Relaxed structures from a DFT study of these cases:
- MoO2Cl2 adsorbed on a full inhibitor layer of CF3COOH (bound by CF3COOH + OH* → C2O2F3* + H2O; 3.4 per nm²) on amorphous SiO2 with 4.1 OH per nm²
- the reaction O-H* + MoO2Cl2 → O-MoO2Cl* + HCl at a full inhibitor layer of CF3COOH (bound by CF3COOH + OH* → C2O2F3* + H2O; 3.4 per nm²) on amorphous SiO2 with 4.1 OH per nm²
- the reaction [C2F3O2]* + MoO2Cl2 → Cl* + [C2F3O2]MoO2Cl at a full inhibitor layer of CF3COOH (bound by CF3COOH + OH* → C2O2F3* + H2O; 3.4 per nm²) on amorphous SiO2 with 4.1 OH per nm²
- MoO2Cl2 adsorbed on a full inhibitor layer of CF3COOH (bound by CF3COOH + OH* → C2O2F3* + H2O; 3.4 per nm²), less one molecule per cell, on amorphous SiO2 with 4.1 OH per nm²
- the reaction O-H* + MoO2Cl2 → O-MoO2Cl* + HCl at a full inhibitor layer of CF3COOH (bound by CF3COOH + OH* → C2O2F3* + H2O; 3.4 per nm²), less one molecule per cell, on amorphous SiO2 with 4.1 OH per nm²
- the reaction [C2F3O2]* + MoO2Cl2 → Cl* + [C2F3O2]MoO2Cl at a full inhibitor layer of CF3COOH (bound by CF3COOH + OH* → C2O2F3* + H2O; 3.4 per nm²), less one molecule per cell, on amorphous SiO2 with 4.1 OH per nm²

They can include metastable forms and reference structures, such as a clean host or a free molecule. Learned potentials proposed many of the starting structures, and made any amorphous part.

A slab (C8F12H8O64Si29), relaxed in r2SCAN+rVV10 with the first 34 atoms held:
121
Lattice="12.0481 0 0 -0.1842 12.0409 0 0 0 27.5" pbc="T T F"
H 6.495 8.504 6
H 1.397 2.37 6.221
H 5.891 4.253 6.189
H 11.44 11.547 6.235
O 0.269 11.591 6.618
O 0.771 2.226 6.933
O 8.161 3.645 7.092
H 10.633 4.226 7.212
Si 6.606 3.958 7.436
Si 6.571 8.685 7.449
Si 0.771 0.764 7.654
O 7.192 10.182 7.743
H 2.94 4.14 7.884
Si 9.444 3.98 8.027
O 5.941 2.668 8.148
O 7.549 7.546 8.092
O 5.076 8.57 8.086
O 2.237 0.405 8.21
O 6.488 5.182 8.481
O 9.145 0.083 8.704
O 11.695 0.874 8.784
O 9.067 5.368 8.81
O 3.884 10.753 8.875
O 9.703 2.679 8.951
Si 7.654 6.183 8.968
Si 7.948 10.878 9
Si 3.326 0.06 9.347
Si 10.2 1.178 9.301
Si 4.285 9.267 9.312
O 8.806 9.659 9.647
O 2.968 8.441 9.835
O 6.863 11.426 10.101
O 5.329 9.28 10.562
O 2.308 11.819 10.685
Si 2.999 4.297 9.333
O 2.999 5.894 9.469
O 4.471 1.164 9.657
Si 5.354 2.518 9.657
O 4.368 3.744 9.988
O 1.786 3.612 10.168
O 7.342 6.443 10.533
Si 2.854 7.026 10.579
O 6.542 2.641 10.762
O 10.34 1.09 10.902
Si 9.2 9.491 11.215
O 1.417 6.796 11.308
O 10.688 10.021 11.46
O 11.739 3.261 11.611
O 4.136 7.033 11.583
Si 1.31 3.311 11.691
O 9.029 7.978 11.744
Si 7.092 11.488 11.715
O 9.049 3.164 11.766
Si 10.454 2.34 11.934
Si 4.981 8.397 11.921
Si 7.597 2.455 11.971
Si 7.699 7.083 11.969
Si 2.011 0.295 12.137
O 7.921 0.878 12.067
O 8.172 10.366 12.09
O 1.993 1.931 12.223
O 0.308 11.855 12.305
O 6.415 7.928 12.512
O 1.714 4.576 12.668
O 5.851 11.31 12.734
Si 1.203 6.122 12.768
Si 11.439 10.625 12.756
O 4.011 9.242 12.891
O 8.068 5.956 13.067
O 2.768 11.606 13.227
O 0.315 9.392 13.25
O 10.712 1.756 13.411
O 7.04 2.86 13.445
O 11.736 6.093 13.401
O 1.925 7.193 13.768
O 10.34 11.2 13.829
Si 3.386 10.299 13.961
Si 1.166 8.543 14.331
Si 10.184 0.632 14.43
Si 5.935 11.376 14.395
O 9.169 4.083 14.544
Si 8.651 5.592 14.514
O 6.127 0.881 14.841
O 8.689 1.085 14.802
Si 7.324 1.943 14.766
Si 11.398 6.561 14.931
O 2.308 9.512 14.889
O 4.563 10.746 14.948
H 9.977 3.824 15.03
O 7.233 10.645 14.98
O 9.808 6.576 15.089
H 7.229 9.68 15.078
O 7.313 7.954 15.237
O 0.94 0.014 15.328
O 0.028 7.964 15.347
O 11.667 3.382 15.457
O 7.372 5.753 15.614
F 2.658 4.622 15.674
C 6.882 6.968 15.777
O 10.921 0.695 15.921
C 0.357 4.222 15.89
O 0.108 5.513 15.985
C 0.134 0.365 16.144
O 7.127 2.837 16.142
F 2.064 2.617 16.232
C 1.782 3.904 16.39
F 4.799 6.064 16.444
C 5.683 7.014 16.747
F 5.086 8.198 16.669
C 7.956 3.133 17.135
O 9.149 3.058 17.14
C 0.451 0.462 17.653
F 1.908 4.23 17.675
F 1.733 0.216 17.883
F 6.111 6.827 17.999
F 0.152 1.68 18.124
F 5.922 3.925 18.145
F 11.579 11.604 18.322
C 7.187 3.588 18.397
F 7.803 4.632 18.952
F 7.188 2.576 19.277

A slab (C8Cl2F12H8MoO66Si29), relaxed in r2SCAN+rVV10 with the first 34 atoms held:
126
Lattice="12.0481 0 0 -0.1842 12.0409 0 0 0 27.5" pbc="T T F"
H 6.495 8.504 6
H 1.397 2.37 6.221
H 5.891 4.253 6.189
H 11.44 11.547 6.235
O 0.269 11.591 6.618
O 0.771 2.226 6.933
O 8.161 3.645 7.092
H 10.633 4.226 7.212
Si 6.606 3.958 7.436
Si 6.571 8.685 7.449
Si 0.771 0.764 7.654
O 7.192 10.182 7.743
H 2.94 4.14 7.884
Si 9.444 3.98 8.027
O 5.941 2.668 8.148
O 7.549 7.546 8.092
O 5.076 8.57 8.086
O 2.237 0.405 8.21
O 6.488 5.182 8.481
O 9.145 0.083 8.704
O 11.695 0.874 8.784
O 9.067 5.368 8.81
O 3.884 10.753 8.875
O 9.703 2.679 8.951
Si 7.654 6.183 8.968
Si 7.948 10.878 9
Si 3.326 0.06 9.347
Si 10.2 1.178 9.301
Si 4.285 9.267 9.312
O 8.806 9.659 9.647
O 2.968 8.441 9.835
O 6.863 11.426 10.101
O 5.329 9.28 10.562
O 2.308 11.819 10.685
Si 2.992 4.298 9.331
O 2.953 5.89 9.5
O 4.468 1.168 9.659
Si 5.35 2.523 9.659
O 4.367 3.754 9.984
O 1.78 3.574 10.131
O 7.306 6.454 10.521
Si 2.837 7.035 10.602
O 6.532 2.645 10.776
O 10.35 1.11 10.902
Si 9.192 9.473 11.22
O 1.418 6.825 11.375
O 10.682 9.987 11.494
O 11.739 3.307 11.592
O 4.133 7.039 11.59
Si 1.311 3.31 11.662
O 8.998 7.958 11.743
Si 7.101 11.49 11.713
O 9.049 3.182 11.756
Si 10.464 2.375 11.92
Si 4.969 8.409 11.923
Si 7.605 2.462 11.969
Si 7.65 7.084 11.962
Si 2.002 0.286 12.132
O 7.927 0.883 12.067
O 8.179 10.37 12.09
O 1.959 1.917 12.192
O 0.312 11.818 12.318
O 6.404 7.968 12.519
O 1.794 4.567 12.613
O 5.863 11.309 12.737
Si 1.251 6.094 12.822
Si 11.446 10.591 12.784
O 3.99 9.267 12.869
O 7.927 5.915 13.045
O 2.764 11.626 13.242
O 0.321 9.35 13.265
O 10.74 1.789 13.392
O 7.085 2.854 13.464
O 11.824 6.002 13.51
O 1.991 7.166 13.819
O 10.369 11.213 13.859
F 4.021 2.631 13.976
Si 3.384 10.309 13.959
Si 1.189 8.515 14.346
Si 10.249 0.665 14.42
Si 5.955 11.346 14.394
O 9.299 4.223 14.517
Si 8.644 5.686 14.456
O 8.749 1.085 14.824
Si 7.368 1.913 14.759
O 9.73 6.858 14.752
O 6.176 0.853 14.852
O 2.323 9.504 14.888
O 4.572 10.741 14.944
O 1.159 2.848 14.976
Si 11.303 6.58 14.953
O 7.248 10.608 14.975
C 3.534 2.592 15.221
H 7.219 9.657 15.162
C 2.193 3.364 15.267
H 9.571 3.893 15.397
O 0.065 7.924 15.364
O 0.72 11.769 15.437
O 7.136 7.957 15.518
F 3.356 1.338 15.595
O 2.338 4.65 15.589
O 7.608 5.783 15.777
O 11.045 0.857 15.873
F 4.447 3.161 16.032
O 4.764 6.246 16.026
C 0.202 0.383 16.152
O 7.223 2.796 16.153
C 7.203 6.968 16.196
Cl 11.526 5.302 16.518
Mo 3.353 5.747 16.794
C 8.071 2.979 17.149
O 9.243 3.225 17.056
C 0.609 0.763 17.595
Cl 2.297 7.565 17.555
F 0.683 2.098 17.732
C 6.963 7.005 17.718
F 1.793 0.245 17.897
F 6.029 7.897 18.036
O 3.799 4.884 18.151
F 6.613 5.817 18.211
F 8.119 7.374 18.294
F 11.751 0.306 18.466
C 7.396 2.777 18.524
F 6.115 3.132 18.515
F 7.468 1.466 18.816
F 8.033 3.459 19.467

A slab (C6ClF9H8O62Si29), relaxed in r2SCAN+rVV10 with the first 34 atoms held:
115
Lattice="12.0481 0 0 -0.1842 12.0409 0 0 0 27.5" pbc="T T F"
H 6.495 8.504 6
H 1.397 2.37 6.221
H 5.891 4.253 6.189
H 11.44 11.547 6.235
O 0.269 11.591 6.618
O 0.771 2.226 6.933
O 8.161 3.645 7.092
H 10.633 4.226 7.212
Si 6.606 3.958 7.436
Si 6.571 8.685 7.449
Si 0.771 0.764 7.654
O 7.192 10.182 7.743
H 2.94 4.14 7.884
Si 9.444 3.98 8.027
O 5.941 2.668 8.148
O 7.549 7.546 8.092
O 5.076 8.57 8.086
O 2.237 0.405 8.21
O 6.488 5.182 8.481
O 9.145 0.083 8.704
O 11.695 0.874 8.784
O 9.067 5.368 8.81
O 3.884 10.753 8.875
O 9.703 2.679 8.951
Si 7.654 6.183 8.968
Si 7.948 10.878 9
Si 3.326 0.06 9.347
Si 10.2 1.178 9.301
Si 4.285 9.267 9.312
O 8.806 9.659 9.647
O 2.968 8.441 9.835
O 6.863 11.426 10.101
O 5.329 9.28 10.562
O 2.308 11.819 10.685
Si 3.005 4.294 9.33
O 2.999 5.89 9.46
O 4.469 1.165 9.656
Si 5.353 2.517 9.654
O 4.377 3.749 9.988
O 1.799 3.586 10.152
O 7.326 6.44 10.527
Si 2.849 7.021 10.571
O 6.544 2.629 10.757
O 10.336 1.101 10.905
Si 9.187 9.486 11.223
O 1.407 6.792 11.284
O 10.664 10.021 11.518
O 11.737 3.279 11.567
O 4.134 7.026 11.573
Si 1.31 3.306 11.674
O 9.014 7.969 11.738
Si 7.085 11.489 11.715
O 9.04 3.177 11.762
Si 10.455 2.37 11.916
Si 4.973 8.39 11.916
Si 7.596 2.456 11.966
Si 7.683 7.076 11.961
Si 2.001 0.278 12.14
O 7.918 0.877 12.084
O 8.153 10.359 12.094
O 1.962 1.915 12.221
O 0.309 11.812 12.328
O 6.408 7.927 12.509
O 1.722 4.573 12.635
Si 1.193 6.114 12.746
O 5.833 11.311 12.722
Si 11.411 10.62 12.82
O 4.005 9.228 12.892
O 8.032 5.93 13.046
O 2.762 11.585 13.228
O 10.726 1.821 13.406
O 7.032 2.869 13.437
O 11.726 6.102 13.36
O 0.222 9.368 13.375
O 1.934 7.187 13.728
O 10.338 11.267 13.887
Si 3.37 10.275 13.964
Si 10.2 0.716 14.442
Si 1.15 8.485 14.368
Si 5.918 11.368 14.38
Si 8.62 5.636 14.504
O 9.171 4.132 14.594
O 6.122 0.876 14.822
O 8.702 1.152 14.842
Si 7.302 1.951 14.752
Si 11.368 6.46 14.922
O 2.292 9.484 14.891
O 4.554 10.732 14.944
O 9.768 6.671 14.989
O 7.23 10.66 14.963
H 7.228 9.696 15.068
O 0.992 0.179 15.312
O 7.171 7.971 15.265
O 0.094 7.804 15.409
H 9.489 3.841 15.471
O 7.349 5.773 15.616
C 6.797 6.958 15.794
O 10.988 0.911 15.902
C 0.213 0.609 16.115
O 7.055 2.838 16.134
Cl 11.956 4.931 16.123
F 4.722 5.987 16.38
C 5.602 6.914 16.767
F 4.998 8.094 16.803
C 7.822 3.177 17.148
O 9.015 3.335 17.143
C 0.59 0.887 17.587
F 1.864 0.595 17.805
F 0.386 2.177 17.88
F 6.037 6.609 17.995
F 5.763 3.767 18.204
F 11.878 0.144 18.401
C 6.998 3.334 18.447
F 6.918 2.132 19.037
F 7.598 4.178 19.279

A molecule (C2ClF3MoO4), relaxed in r2SCAN+rVV10:
11
C2ClF3MoO4
O -0.51 0.211 -0.883
C 0.453 -0.237 -0.203
O 0.405 -0.171 1.051
C 1.669 -0.846 -0.922
F 2.253 0.094 -1.669
F 2.551 -1.318 -0.051
F 1.266 -1.838 -1.718
Mo -1.548 0.786 0.952
O -1.082 2.087 1.898
O -2.285 -0.342 1.945
Cl -3.173 1.574 -0.401
